Relaxed structures: Im-3m W(110) on Fm-3m ThO2(111)

8 cells of W(110) on 4 of ThO2(111), with [3-31] along [1-21]; the film is strained by +0.6% and −4.7% in the plane and +1.7% along its normal. The learned potential PET-MAD placed the film on the substrate, for up to three pairs of terminations. DFT then relaxed up to 6 Å on each side of the interface, with the rest of the substrate held and the rest of the film rigid, and the same atoms of each slab alone.

The interface (O48Th24W48), relaxed in r2SCAN+rVV10:
120
Lattice="0 6.8458 0 -7.9049 0 0 0 0 44.8" pbc="T T F"
O -3.957 0.001 6.89
O -0.005 0.001 6.89
O -5.933 3.424 6.89
O -1.981 3.424 6.89
Th -5.931 1.14 7.625
Th -1.979 1.14 7.625
Th -3.955 4.563 7.625
Th -0.003 4.563 7.625
O -3.954 2.284 8.466
O -0.001 2.284 8.466
O -5.93 5.707 8.466
O -1.977 5.707 8.466
O -5.928 1.141 9.977
O -1.976 1.141 9.977
O -3.952 4.563 9.977
O 0 4.563 9.977
Th -3.955 2.282 10.794
Th -0.002 2.282 10.794
Th -5.931 5.705 10.794
Th -1.978 5.705 10.794
O -3.952 0 11.611
O 0 0 11.611
O -5.929 3.423 11.611
O -1.976 3.423 11.611
O -3.952 2.282 13.225
O 0 2.282 13.225
O -5.929 5.705 13.225
O -1.976 5.705 13.225
Th -3.952 0 14.031
Th 0 0 14.031
Th -5.929 3.423 14.031
Th -1.976 3.423 14.031
O -5.929 1.141 14.838
O -1.976 1.141 14.838
O -3.952 4.564 14.838
O 0 4.564 14.838
O -3.952 0 16.452
O 0 0 16.452
O -5.929 3.423 16.452
O -1.976 3.423 16.452
Th -5.929 1.141 17.259
Th -1.976 1.141 17.259
Th -3.952 4.564 17.259
Th 0 4.564 17.259
O -3.952 2.282 18.065
O 0 2.282 18.065
O -5.929 5.705 18.065
O -1.976 5.705 18.065
O -5.91 1.142 19.674
O -1.994 1.138 19.67
O -3.948 4.554 19.67
O -0.005 4.573 19.683
Th -3.954 2.268 20.48
Th -0.001 2.291 20.463
Th -5.927 5.709 20.487
Th -1.974 5.701 20.494
O -0.001 0.074 21.238
O -5.927 3.435 21.28
O -1.988 3.394 21.305
O -3.941 6.779 21.32
O -4.024 2.121 22.863
O -7.876 2.334 22.911
O -1.717 5.672 22.904
O -6.119 5.756 22.912
O -3.929 4.565 23.602
Th -0.019 0.102 23.672
Th -5.855 3.436 23.666
Th -2.023 3.417 23.685
Th -3.99 6.803 23.744
O -2.013 1.149 24.406
O -5.921 1.206 24.771
O -7.755 4.338 25.15
W -2.021 1.158 26.473
W -6.92 0.396 26.708
W -4.988 2.046 26.67
W -6.015 4.633 26.723
W -1.023 5.457 26.68
W -0.094 2.897 26.756
W -3.083 3.753 26.793
W -3.995 6.29 26.884
W -0.57 0.737 28.946
W -6.487 2.465 28.947
W -1.541 3.295 28.936
W -3.522 1.616 28.974
W -4.508 4.15 28.99
W -7.483 5.044 28.958
W -2.523 5.912 28.987
W -5.508 6.744 28.979
W -6.989 0.329 31.232
W -2.045 1.18 31.243
W -5.006 2.029 31.244
W -0.066 2.886 31.229
W -3.031 3.747 31.244
W -5.997 4.598 31.239
W -1.056 5.45 31.237
W -4.019 6.306 31.248
W -0.562 0.748 33.506
W -3.526 1.604 33.506
W -6.49 2.459 33.506
W -1.55 3.315 33.506
W -4.514 4.171 33.506
W -7.478 5.027 33.506
W -2.538 5.882 33.506
W -5.502 6.738 33.506
W -6.982 0.319 35.766
W -2.042 1.174 35.766
W -5.006 2.03 35.766
W -0.065 2.886 35.766
W -3.03 3.741 35.766
W -5.994 4.597 35.766
W -1.054 5.453 35.766
W -4.018 6.309 35.766
W -0.555 0.743 37.957
W -3.519 1.599 37.957
W -6.484 2.454 37.957
W -1.543 3.31 37.957
W -4.508 4.166 37.957
W -7.472 5.022 37.957
W -2.531 5.877 37.957
W -5.496 6.733 37.957

The strained slab of Im-3m W(110) alone (W48), relaxed in r2SCAN+rVV10:
48
Lattice="0 6.8458 0 -7.9049 0 0 0 0 25.6" pbc="T T F"
W -6.981 0.304 7.188
W -2.04 1.159 7.188
W -5.005 2.015 7.188
W -0.064 2.871 7.188
W -3.028 3.726 7.189
W -5.993 4.582 7.189
W -1.052 5.438 7.188
W -4.016 6.294 7.189
W -0.559 0.732 9.393
W -3.524 1.588 9.393
W -6.488 2.444 9.393
W -1.547 3.299 9.393
W -4.512 4.155 9.393
W -7.476 5.011 9.393
W -2.536 5.867 9.393
W -5.5 6.722 9.393
W -6.983 0.305 11.671
W -2.042 1.16 11.671
W -5.006 2.016 11.671
W -0.066 2.872 11.671
W -3.03 3.728 11.671
W -5.994 4.583 11.671
W -1.054 5.439 11.671
W -4.018 6.295 11.671
W -0.56 0.733 13.937
W -3.525 1.589 13.937
W -6.489 2.444 13.937
W -1.548 3.3 13.937
W -4.513 4.156 13.937
W -7.477 5.012 13.937
W -2.537 5.867 13.937
W -5.501 6.723 13.937
W -6.981 0.304 16.197
W -2.04 1.159 16.197
W -5.005 2.015 16.197
W -0.064 2.871 16.197
W -3.028 3.727 16.197
W -5.993 4.582 16.197
W -1.052 5.438 16.197
W -4.016 6.294 16.197
W -0.554 0.728 18.388
W -3.518 1.584 18.388
W -6.482 2.44 18.388
W -1.542 3.295 18.388
W -4.506 4.151 18.388
W -7.47 5.007 18.388
W -2.53 5.862 18.388
W -5.494 6.718 18.388
